Relaxed structures from a DFT study of interstitial O near the interface of amorphous Al2O3 on amorphous InGaZnO4

They can include metastable forms and reference structures, such as a clean host or a free molecule. Learned potentials proposed many of the starting structures, and made any amorphous part.

A periodic cell (Al52Ga20In20O159Zn20), relaxed in r2SCAN:
271
Lattice="11 0 0 0 11 0 0 0 25.6374" pbc="T T T"
O 7.618 9.523 0.266
O 0.334 9.941 0.282
Ga 8.335 3.804 0.39
In 2.612 3.956 0.518
Zn 6.955 0.285 0.678
Zn 3.606 0.538 0.705
O 5.745 7.194 0.673
Ga 5.723 5.306 1.143
In 3.616 7.522 1.092
O 1.436 7.733 1.143
In 9.459 9.118 1.106
O 5.871 3.219 1.203
O 9.027 5.363 1.161
In 0.003 6.162 1.183
O 3.87 5.4 1.339
O 3.122 2.204 1.639
O 9.11 2.672 1.639
O 3.402 9.787 1.575
Zn 0.012 2.905 1.672
O 0.45 0.993 1.784
Zn 1.532 9.644 1.872
O 0.977 4.476 2.175
O 5.799 0.288 2.291
Ga 5.843 2.094 2.596
O 9.713 7.557 2.561
O 8.879 10.584 2.562
O 6.442 5.543 2.907
Zn 8.515 5.831 3.026
O 4.377 7.7 3.096
Ga 10.455 0.307 3.166
Ga 2.895 2.013 3.436
O 0.483 9.723 3.522
In 4.383 9.88 3.46
Zn 8.89 2.833 3.555
O 1.137 6.71 3.693
O 7.203 2.022 3.841
O 4.642 2.667 3.908
Zn 5.046 4.678 4.03
Ga 1.389 4.862 3.968
Ga 10.822 7.969 3.986
O 2.979 0.332 4.109
O 1.67 2.984 4.347
O 9.388 4.513 4.285
Zn 2.958 7.107 4.286
In 6.11 7.325 4.314
In 7.525 10.915 4.262
O 6.147 9.391 4.421
O 10.13 1.445 4.563
O 3.249 5.169 4.572
O 8.003 6.876 5.019
Zn 1.71 10.168 5.033
O 3.064 8.82 5.138
Ga 5.727 2.372 5.538
Zn 0.116 2.912 5.639
O 6.215 4.173 5.565
O 8.866 10.093 5.665
O 10.733 8.086 5.777
O 0.861 4.869 5.867
O 6.627 0.87 6.004
In 8.315 4.957 5.991
O 5.113 6.785 6.115
In 2.793 4.006 6.359
O 4.122 2.284 6.567
Zn 0.334 6.486 6.737
In 8.761 8.219 6.672
O 0.946 10.706 6.731
In 9.882 0.509 6.771
In 3.955 8.256 6.957
Zn 2.741 0.875 7.1
O 9.71 2.628 7.067
O 1.487 2.505 7.16
O 4.195 10.353 7.345
Zn 5.663 5.349 7.378
O 9.458 6.232 7.389
O 1.831 7.598 7.585
In 6.398 10.792 7.737
O 7.442 4.427 7.823
O 7.033 8.763 7.793
Ga 0.874 9.201 7.84
O 3.987 4.478 8.017
O 8.43 0.387 8.346
O 10.161 8.885 8.448
In 8.054 2.55 8.536
Ga 4.364 2.683 8.533
O 6.032 1.876 8.609
In 0.241 3.051 8.77
Zn 8.563 5.505 9.032
O 3.307 1.137 9.092
O 4.214 8.272 9.076
Ga 3.868 10.162 9.243
O 10.934 1.02 9.264
O 5.922 6.071 9.264
O 1.952 9.706 9.33
Zn 2.248 7.526 9.564
O 9.471 3.824 9.671
In 6.325 8.108 9.653
O 5.669 10.384 9.869
Zn 1.61 0.509 10.002
O 1.652 3.889 10.029
Ga 9.99 7.899 10.035
O 8.317 7.056 10.2
In 9.367 0.17 10.334
Ga 4.683 5.248 10.313
O 4.502 3.382 10.381
O 0.468 6.885 10.352
Zn 6.002 1.332 10.521
O 7.92 1.712 10.608
O 3.182 6.34 10.757
Ga 2.851 3.003 11.203
O 9.735 9.33 11.211
O 2.13 1.381 11.617
In 1.151 5.292 11.615
In 9.139 2.985 11.711
O 3.402 9.323 11.76
Ga 4.222 7.465 11.931
O 5.906 8.418 11.93
O 5.422 5.871 12.001
Zn 7.508 6.329 11.956
O 5.168 1.202 12.218
O 10.055 0.945 12.283
O 0.001 3.523 12.336
Zn 5.043 10.288 12.281
O 8.151 4.633 12.473
O 2.781 4.185 12.598
Ga 0.804 1.25 12.857
Ga 9.785 8.928 13.01
O 8.29 7.771 13.195
Ga 2.267 9.095 13.227
Zn 4.354 4.871 13.423
O 0.524 8.259 13.353
O 3.248 7.327 13.454
Ga 5.98 1.995 13.613
O 0.348 5.607 13.554
O 7.843 2.181 13.681
Ga 6.666 8.416 13.761
O 1.449 10.735 13.753
O 5.872 3.786 14.018
O 6.27 10.189 14.003
Al 10.954 3.969 14.126
Al 7.705 4.098 14.094
O 0.442 2.181 14.401
O 9.485 10.018 14.463
Al 0.58 6.955 14.579
In 9.37 1.143 14.762
O 9.318 3.784 14.946
O 3.011 9.222 15.038
O 7.411 5.595 15.081
O 5.674 7.638 15.182
O 5.331 1.425 15.284
O 4.127 5.667 15.34
Al 3.617 7.498 15.268
O 10.144 7.27 15.531
Al 1.807 10.425 15.498
O 1.942 6.726 15.629
Al 6.189 10.916 15.608
O 2.987 3.317 15.691
O 0.703 4.244 15.842
Al 5.813 5.656 15.925
Al 9.755 9 15.909
Al 2.431 5.005 15.996
Al 1.258 2.494 16.064
Al 8.612 6.486 16.089
O 7.835 0.34 16.166
O 2.049 0.95 16.244
Al 4.501 2.679 16.275
O 8.141 8.289 16.308
O 0.363 9.683 16.324
O 10.386 1.933 16.642
O 5.475 9.77 16.735
Al 9.575 3.595 16.787
O 5.582 4.042 16.833
Al 6.464 8.253 16.895
O 3.891 7.682 17.243
O 9.055 5.253 17.251
O 7.94 2.808 17.429
O 6.547 6.487 17.368
O 4.191 1.719 17.712
O 2.664 10.155 17.676
Al 7.899 1.076 17.764
O 2.439 5.2 17.783
Al 4.136 9.328 17.797
O 1.502 2.604 18.005
Al 0.921 9.598 18.033
Al 2.509 1.001 18.058
Al 6.765 3.886 18.111
Al 2.686 6.866 18.283
O 10.302 3.572 18.541
O 1.338 7.956 18.506
O 6.457 0.44 18.571
Al 10.827 1.823 18.615
O 10.197 9.148 18.632
Al 1.144 4.3 18.697
O 6.733 8.563 18.688
O 0.829 0.233 18.802
O 9.275 0.827 18.817
O 0.176 5.775 19.078
Al 7.203 6.84 19.086
Al 4.997 1.346 19.25
Al 9.434 5.138 19.162
O 8.949 6.926 19.31
Al 10.694 7.498 19.296
O 5.716 3.015 19.43
O 7.428 4.925 19.354
O 4.525 9.416 19.61
Al 9.474 10.326 19.71
O 3.284 0.888 19.818
Al 6.384 9.984 19.788
O 3.479 6.743 19.883
O 1.959 4.188 20.345
O 0.453 1.954 20.418
O 6.001 6.563 20.418
O 7.977 10.198 20.543
Al 0.965 0.242 20.701
O 6.503 3.06 20.677
Al 4.8 7.846 20.717
O 5.574 0.567 20.818
O 9.703 4.793 20.932
O 2.056 9.79 20.861
Al 3.721 10.528 20.928
Al 6.252 4.896 20.968
Al 2.979 5.48 21.015
O 0.077 7.595 21.034
O 10.435 10.449 21.133
Al 1.299 2.997 21.498
O 6.109 8.929 21.465
O 4.455 4.617 21.618
Al 0.014 5.866 21.723
Al 1.652 8.21 21.793
Al 6.68 1.626 21.916
O 3.587 8.21 22.021
O 1.797 6.268 22.072
Al 7.58 9.629 22.16
O 8.336 2.36 22.355
Al 8.97 4.236 22.448
O 7.29 4.962 22.431
O 1.036 0.551 22.522
O 2.727 2.527 22.532
O 0.331 3.922 22.625
O 3.881 10.96 22.727
Al 4.194 3.434 22.936
Al 10.633 10.306 22.905
O 6.945 0.101 23.002
O 9.064 9.123 23.015
O 5.66 2.462 23.133
O 9.85 5.995 23.105
Al 2.502 0.908 23.319
O 0.79 8.917 23.304
O 5.075 6.432 23.618
Al 4.172 7.889 23.642
Al 5.332 10.812 23.749
Al 6.643 5.811 23.837
Al 9.326 7.511 23.79
Al 8.809 1.812 23.977
O 10.062 0.57 24.243
O 9.358 3.604 24.309
O 7.632 7.226 24.259
O 5.377 9.118 24.272
Al 0.155 3.963 24.353
O 4.112 3.524 24.703
O 2.854 8.037 24.765
O 2.199 0.549 24.974
Al 5.744 2.656 25.044
Al 1.082 8.426 25.038
O 5.205 0.832 25.199
O 7.53 1.961 25.21
O 6.752 4.646 25.188
O 1.058 5.181 25.211
O 10.307 7.705 25.258
Al 6.595 8.27 25.26
O 0.645 2.604 25.373
Al 0.509 0.767 25.556

A periodic cell (Al52Ga20In20O159Zn20), relaxed in r2SCAN:
271
Lattice="11 0 0 0 11 0 0 0 25.6374" pbc="T T T"
O 7.6 9.472 0.246
O 0.324 9.912 0.314
Ga 8.293 3.885 0.46
Zn 6.911 0.248 0.586
In 2.599 3.957 0.559
Zn 3.639 0.532 0.713
O 5.734 7.182 0.664
Ga 5.718 5.33 1.145
In 3.608 7.516 1.075
O 1.427 7.708 1.133
In 9.438 9.1 1.109
O 5.942 3.25 1.231
O 8.977 5.431 1.223
In 10.982 6.161 1.191
O 3.866 5.399 1.367
O 3.39 9.757 1.55
O 3.141 2.202 1.647
O 9.09 2.705 1.647
Zn 10.995 2.891 1.709
O 0.454 0.985 1.822
Zn 1.531 9.6 1.884
O 5.698 0.298 2.164
O 0.957 4.476 2.187
Ga 5.845 2.066 2.583
O 9.741 7.57 2.584
O 8.898 10.551 2.59
O 6.437 5.553 2.921
Zn 8.521 5.858 3.097
O 4.389 7.702 3.085
Ga 10.472 0.278 3.196
Ga 2.909 1.999 3.439
In 4.415 9.874 3.413
Zn 8.868 2.812 3.567
O 0.517 9.713 3.552
O 1.165 6.71 3.705
O 7.202 1.946 3.821
O 4.659 2.653 3.905
Zn 5.065 4.662 4.037
Ga 1.405 4.86 3.971
Ga 10.853 7.967 4.007
O 3.016 0.313 4.095
O 1.681 2.973 4.345
O 9.387 4.479 4.31
Zn 2.988 7.099 4.29
In 6.119 7.325 4.31
In 7.597 10.893 4.323
O 6.194 9.393 4.357
O 10.118 1.431 4.574
O 3.264 5.156 4.575
O 8.016 6.858 5.023
Zn 1.766 10.158 5.039
O 3.108 8.805 5.152
Ga 5.724 2.34 5.539
Zn 0.098 2.907 5.62
O 6.235 4.134 5.567
O 8.921 10.086 5.724
O 10.752 8.063 5.799
O 0.862 4.852 5.861
O 6.633 0.848 6.018
In 8.32 4.932 6.013
O 5.14 6.775 6.118
In 2.792 3.975 6.345
O 4.117 2.254 6.561
Zn 0.346 6.458 6.749
In 8.779 8.201 6.695
O 0.985 10.68 6.731
In 9.934 0.503 6.848
In 3.976 8.238 6.974
Zn 2.743 0.853 7.111
O 1.475 2.486 7.147
O 9.697 2.632 7.07
Zn 5.663 5.336 7.385
O 9.467 6.212 7.404
O 4.205 10.334 7.369
O 1.849 7.567 7.592
O 7.437 4.426 7.844
O 7.038 8.75 7.801
Ga 0.89 9.168 7.828
In 6.39 10.781 7.757
O 3.984 4.46 7.997
O 8.414 0.378 8.357
In 8.044 2.545 8.54
Ga 4.359 2.675 8.527
O 10.174 8.874 8.45
O 6.024 1.869 8.607
In 0.24 3.051 8.755
Zn 8.57 5.493 9.05
O 3.302 1.133 9.093
O 4.222 8.258 9.095
O 10.921 0.99 9.179
O 5.919 6.063 9.27
O 1.95 9.691 9.331
Ga 3.864 10.145 9.269
Zn 2.253 7.509 9.57
O 9.48 3.812 9.677
In 6.335 8.097 9.664
O 5.667 10.381 9.888
Zn 1.589 0.503 9.977
O 1.646 3.885 10.021
Ga 9.997 7.893 10.042
O 8.323 7.048 10.209
In 9.36 0.165 10.312
Ga 4.695 5.243 10.335
O 4.502 3.38 10.377
O 0.47 6.872 10.351
Zn 5.994 1.343 10.524
O 7.908 1.717 10.604
O 3.187 6.33 10.768
Ga 2.849 2.995 11.19
O 9.73 9.33 11.2
O 2.111 1.38 11.587
In 1.151 5.282 11.614
In 9.149 2.967 11.708
O 3.412 9.33 11.742
Ga 4.229 7.469 11.931
O 5.913 8.424 11.941
O 5.431 5.876 12.014
Zn 7.531 6.331 11.979
O 10.072 0.946 12.204
O 5.16 1.205 12.221
O 0.023 3.492 12.348
Zn 5.056 10.292 12.268
O 8.169 4.622 12.465
O 2.781 4.176 12.589
Ga 0.788 1.272 12.838
Ga 9.789 8.963 13.005
O 8.301 7.795 13.191
Ga 2.274 9.112 13.212
O 0.527 8.28 13.328
Zn 4.35 4.862 13.423
O 3.24 7.349 13.444
O 0.306 5.61 13.534
Ga 5.983 1.984 13.617
O 7.848 2.165 13.682
O 1.465 10.758 13.726
Ga 6.68 8.44 13.764
O 5.88 3.782 13.999
O 6.274 10.208 14.022
Al 10.949 3.961 14.126
Al 7.709 4.091 14.083
O 0.411 2.15 14.416
Al 0.572 6.967 14.543
O 9.483 10.067 14.453
In 9.355 1.175 14.831
O 9.31 3.763 14.947
O 7.434 5.61 15.041
O 3.004 9.233 15.04
O 5.676 7.651 15.173
O 5.318 1.436 15.289
O 4.131 5.678 15.322
Al 3.601 7.499 15.259
O 10.155 7.318 15.504
Al 1.812 10.461 15.467
O 1.93 6.719 15.593
Al 6.178 10.934 15.63
O 2.984 3.337 15.664
O 0.7 4.237 15.815
Al 5.832 5.659 15.889
Al 9.764 9.039 15.893
Al 2.414 5.011 15.984
Al 1.269 2.498 16.072
Al 8.623 6.515 16.057
O 7.808 0.371 16.228
O 2.086 0.965 16.249
Al 4.508 2.727 16.256
O 8.142 8.322 16.251
O 0.367 9.743 16.301
O 10.385 1.952 16.673
Al 9.586 3.63 16.788
O 5.612 4.067 16.782
Al 6.475 8.25 16.848
O 5.478 9.778 16.762
O 9.168 5.321 17.213
O 3.863 7.659 17.222
O 6.606 6.481 17.318
O 7.934 2.868 17.455
O 4.192 1.848 17.731
O 2.68 10.181 17.709
Al 7.861 1.145 17.815
O 2.375 5.207 17.774
Al 4.119 9.298 17.786
O 1.515 2.612 18.013
Al 0.924 9.651 18.009
Al 2.563 1.03 18.078
Al 6.709 3.915 18.154
Al 2.648 6.867 18.28
O 1.296 7.973 18.417
O 10.346 3.625 18.524
Al 10.83 1.84 18.612
O 6.786 8.551 18.619
O 10.184 9.216 18.594
O 6.398 0.568 18.663
Al 1.145 4.292 18.748
O 0.842 0.262 18.81
O 9.252 0.869 18.846
Al 7.23 6.822 19.047
Al 9.441 5.158 19.138
Al 10.687 7.574 19.242
Al 5.013 1.706 19.301
O 7.559 4.925 19.322
O 0.23 5.819 19.275
O 8.979 6.96 19.275
O 5.702 3.375 19.556
O 4.514 9.267 19.576
Al 6.379 9.946 19.638
Al 9.433 10.346 19.713
O 3.403 0.907 19.83
O 3.388 6.714 19.893
O 5.906 6.458 20.218
O 0.418 1.962 20.411
O 1.922 4.132 20.398
O 7.924 10.121 20.503
Al 0.904 0.257 20.709
Al 4.788 7.763 20.7
Al 6.122 4.781 20.752
O 2.002 9.807 20.829
O 9.721 4.766 20.883
Al 3.671 10.457 20.889
O 5.754 1.349 20.971
Al 2.908 5.456 21.028
O 0.036 7.755 20.982
O 5.511 10.916 20.964
O 10.367 10.498 21.151
Al 10.936 6.006 21.484
O 6.163 8.634 21.539
Al 1.219 2.966 21.561
O 4.39 4.612 21.64
Al 1.618 8.24 21.786
O 1.685 6.278 22.019
O 3.549 8.215 21.996
Al 7.524 9.556 22.126
Al 6.869 1.677 22.338
O 7.243 4.854 22.261
Al 9.069 4.276 22.435
O 1.004 0.575 22.52
O 8.468 2.374 22.473
O 2.678 2.567 22.61
O 0.124 3.713 22.696
O 3.812 10.971 22.731
Al 10.594 10.318 22.92
O 6.899 0.034 23.05
Al 4.16 3.474 22.99
O 9.831 6.032 22.971
O 9.033 9.131 23.015
O 5.735 2.667 23.207
Al 2.464 0.922 23.343
O 0.769 8.941 23.305
O 5.046 6.387 23.594
Al 4.149 7.849 23.613
Al 6.622 5.736 23.699
Al 5.249 10.751 23.747
Al 9.304 7.503 23.753
Al 8.962 1.911 24.14
O 7.608 7.157 24.191
O 10.098 0.568 24.312
O 5.331 9.076 24.282
Al 0.156 3.942 24.407
O 9.348 3.698 24.456
O 2.825 7.989 24.736
O 4.087 3.527 24.757
O 2.194 0.53 25
Al 1.062 8.406 25.03
O 5.181 0.863 25.132
Al 5.761 2.724 25.08
O 6.726 4.639 25.145
O 7.534 1.924 25.194
O 1.058 5.177 25.219
O 10.286 7.68 25.232
Al 6.59 8.21 25.212
O 0.635 2.584 25.425
Al 0.527 0.739 25.61

A periodic cell (Al52Ga20In20O159Zn20), relaxed in r2SCAN:
271
Lattice="11 0 0 0 11 0 0 0 25.6374" pbc="T T T"
Ga 8.299 3.793 0.283
O 7.598 9.453 0.255
O 0.377 10.026 0.303
In 2.589 3.955 0.473
O 5.749 7.147 0.637
Zn 6.933 0.216 0.702
Zn 3.543 0.57 0.704
O 9.047 5.361 1.031
Ga 5.705 5.276 1.087
In 3.63 7.517 1.076
In 9.447 9.182 1.142
O 5.849 3.217 1.169
In 0.019 6.215 1.208
O 1.462 7.779 1.174
O 3.859 5.385 1.334
O 3.089 2.242 1.638
O 9.018 2.721 1.612
Zn 10.921 3.016 1.585
O 3.396 9.832 1.588
O 0.4 1.11 1.752
Zn 1.525 9.684 1.897
O 0.901 4.521 2.232
O 5.855 0.3 2.382
O 8.819 10.685 2.49
Ga 5.832 2.134 2.59
O 9.646 7.572 2.592
O 6.432 5.549 2.866
Zn 8.483 5.822 2.904
Ga 10.409 0.387 3.097
O 4.34 7.711 3.087
Ga 2.849 2.061 3.431
Zn 8.853 2.912 3.523
O 0.399 9.78 3.507
In 4.314 9.899 3.488
O 1.061 6.763 3.738
O 7.171 2.113 3.858
O 4.607 2.701 3.888
Zn 4.988 4.716 3.974
Ga 1.333 4.906 3.998
Ga 10.739 8.022 4.018
O 2.911 0.373 4.101
In 7.4 10.944 4.166
O 9.344 4.595 4.252
Zn 2.897 7.146 4.26
In 6.062 7.333 4.307
O 1.667 3.032 4.395
O 10.108 1.513 4.513
O 6.057 9.399 4.471
O 3.208 5.217 4.573
Zn 1.635 10.226 5.03
O 7.935 6.933 5.059
O 2.983 8.863 5.116
Ga 5.712 2.435 5.51
O 6.158 4.248 5.538
O 8.788 10.076 5.501
Zn 0.121 2.962 5.663
O 10.675 8.157 5.821
O 0.836 4.912 5.904
O 6.576 0.901 5.957
In 8.27 5.015 5.965
O 5.058 6.832 6.122
In 2.786 4.042 6.373
In 9.782 0.556 6.517
O 4.13 2.325 6.584
In 8.676 8.26 6.642
O 0.842 10.758 6.722
Zn 0.28 6.528 6.752
In 3.873 8.29 6.935
O 9.713 2.635 7.039
Zn 2.717 0.929 7.108
O 1.482 2.526 7.174
O 4.131 10.393 7.311
Zn 5.634 5.387 7.362
O 9.408 6.297 7.406
O 1.754 7.663 7.592
In 6.328 10.823 7.681
O 7.419 4.427 7.788
O 7.018 8.818 7.816
Ga 0.795 9.265 7.843
O 3.981 4.506 8.035
O 8.414 0.407 8.151
In 8.061 2.548 8.507
Ga 4.381 2.704 8.549
O 6.049 1.876 8.641
O 10.094 9.02 8.572
In 0.224 3.036 8.791
Zn 8.524 5.496 9.027
O 4.173 8.314 9.05
O 3.295 1.159 9.112
Ga 3.844 10.207 9.217
O 5.902 6.096 9.254
O 1.921 9.741 9.316
O 10.913 1.09 9.496
O 9.422 3.795 9.644
Zn 2.228 7.591 9.567
In 6.278 8.13 9.657
O 5.656 10.39 9.825
O 1.688 3.857 9.991
In 9.32 10.927 10.009
Zn 1.604 0.49 10.087
Ga 9.966 7.872 10.08
O 8.293 7.05 10.209
Ga 4.655 5.258 10.3
O 0.461 6.886 10.334
O 4.516 3.39 10.377
Zn 6.07 1.276 10.552
O 8.024 1.505 10.578
O 3.167 6.377 10.741
Ga 2.86 2.954 11.188
O 9.741 9.333 11.255
In 1.188 5.286 11.561
O 2.161 1.337 11.681
In 9.184 2.826 11.7
O 3.354 9.329 11.804
Zn 7.498 6.239 11.937
Ga 4.195 7.476 11.946
O 5.868 8.455 11.929
O 5.409 5.898 11.987
O 5.171 1.197 12.226
O 10.967 3.612 12.226
Zn 4.982 10.298 12.338
O 8.102 4.5 12.363
O 2.815 4.192 12.52
O 10.092 1.012 12.706
Ga 0.913 1.2 13.013
Ga 9.775 8.884 13.044
O 8.274 7.709 13.178
Ga 2.268 9.085 13.307
Zn 4.336 4.858 13.393
O 0.523 8.232 13.378
O 3.24 7.324 13.484
O 0.561 5.568 13.586
Ga 5.898 1.999 13.672
O 7.753 2.134 13.733
Ga 6.664 8.401 13.731
O 1.481 10.693 13.917
O 5.857 3.808 13.984
Al 0.077 3.938 14.019
Al 7.737 4.011 14.016
O 6.226 10.153 14.037
O 1.005 2.452 14.301
O 9.469 9.892 14.529
Al 0.63 6.93 14.598
In 9.283 1.02 14.735
O 9.432 3.738 14.784
O 7.464 5.522 15.012
O 3.079 9.186 15.103
O 5.729 7.564 15.188
O 4.103 5.657 15.316
Al 3.618 7.464 15.303
O 5.303 1.405 15.36
O 10.18 7.182 15.553
Al 6.169 10.881 15.646
O 1.947 6.729 15.707
Al 1.902 10.375 15.663
O 3.061 3.355 15.828
Al 5.811 5.648 15.775
O 0.655 4.215 16.008
Al 8.619 6.451 16.027
Al 9.811 8.924 15.969
Al 1.411 2.461 16.05
Al 2.426 5.005 16.057
O 7.816 0.253 16.196
O 2.243 0.934 16.309
O 8.187 8.215 16.339
O 10.533 1.803 16.412
Al 4.577 2.701 16.403
O 0.409 9.613 16.408
Al 9.832 3.507 16.589
O 5.717 4.055 16.729
O 5.517 9.703 16.78
Al 6.511 8.178 16.912
O 8.068 2.749 17.195
O 8.935 5.088 17.159
O 6.657 6.351 17.309
O 3.943 7.613 17.272
Al 7.252 4.255 17.555
O 2.692 10.085 17.71
Al 7.897 1.092 17.754
O 2.468 5.181 17.834
Al 4.175 9.26 17.836
O 4.295 1.867 17.92
O 1.548 2.533 18.044
Al 2.624 0.989 18.148
Al 0.941 9.511 18.129
Al 2.731 6.832 18.332
O 10.342 3.464 18.391
O 6.494 0.47 18.647
Al 10.894 1.747 18.615
O 1.337 7.852 18.57
O 9.323 0.784 18.75
Al 1.177 4.241 18.683
O 6.758 8.437 18.696
O 10.209 9.041 18.72
O 0.862 0.172 18.841
Al 9.432 4.968 19.07
O 0.111 5.637 19.106
Al 7.19 6.708 19.119
O 7.375 4.697 19.25
O 8.939 6.733 19.301
Al 10.692 7.371 19.392
Al 5.111 1.436 19.464
O 4.56 9.287 19.614
Al 9.483 10.301 19.709
Al 6.397 9.895 19.789
O 3.335 0.825 19.89
O 3.484 6.716 19.933
O 1.971 4.197 20.337
O 5.952 6.333 20.345
O 0.472 1.933 20.433
O 5.982 2.706 20.465
O 7.989 10.157 20.541
Al 0.983 0.214 20.732
O 9.486 4.055 20.683
Al 6.107 4.549 20.744
Al 4.873 7.727 20.728
O 5.54 0.255 20.875
O 2.05 9.751 20.858
Al 3.764 10.401 20.974
Al 2.997 5.452 21.05
O 0.162 7.487 21.113
O 10.437 10.424 21.138
O 6.249 8.696 21.434
Al 1.333 3.003 21.485
O 4.401 4.529 21.616
O 9.532 5.287 21.567
Al 6.535 1.51 21.837
Al 1.717 8.219 21.822
O 3.676 8.32 21.996
Al 0.229 5.891 22.066
O 1.992 6.338 22.199
Al 7.605 9.547 22.16
O 8.213 2.105 22.267
Al 8.655 3.853 22.297
O 7.082 4.693 22.303
O 1.02 0.501 22.546
O 2.726 2.456 22.49
O 0.528 4.073 22.599
O 3.858 10.909 22.801
Al 4.178 3.348 22.916
Al 10.632 10.265 22.91
O 9.098 9.06 23.03
O 6.931 10.992 23.028
O 5.598 2.313 23.142
Al 2.489 0.886 23.318
O 0.813 8.911 23.334
O 10.334 6.09 23.584
O 5.062 6.425 23.556
Al 4.173 7.887 23.628
Al 6.604 5.721 23.683
Al 5.327 10.772 23.795
Al 8.719 1.673 23.927
Al 9.386 7.506 23.907
O 9.247 3.557 24.072
O 10.019 0.517 24.228
O 7.656 7.11 24.165
Al 0.013 4.221 24.281
O 5.394 9.068 24.274
O 4.1 3.483 24.68
O 2.868 8.066 24.772
O 2.157 0.709 24.991
Al 5.717 2.601 25.031
O 6.718 4.603 25.099
Al 1.097 8.488 25.079
O 7.506 1.923 25.192
Al 6.624 8.178 25.198
O 5.201 0.777 25.268
O 0.436 2.721 25.289
O 1.107 5.205 25.285
O 10.284 7.832 25.398
Al 0.45 0.87 25.524
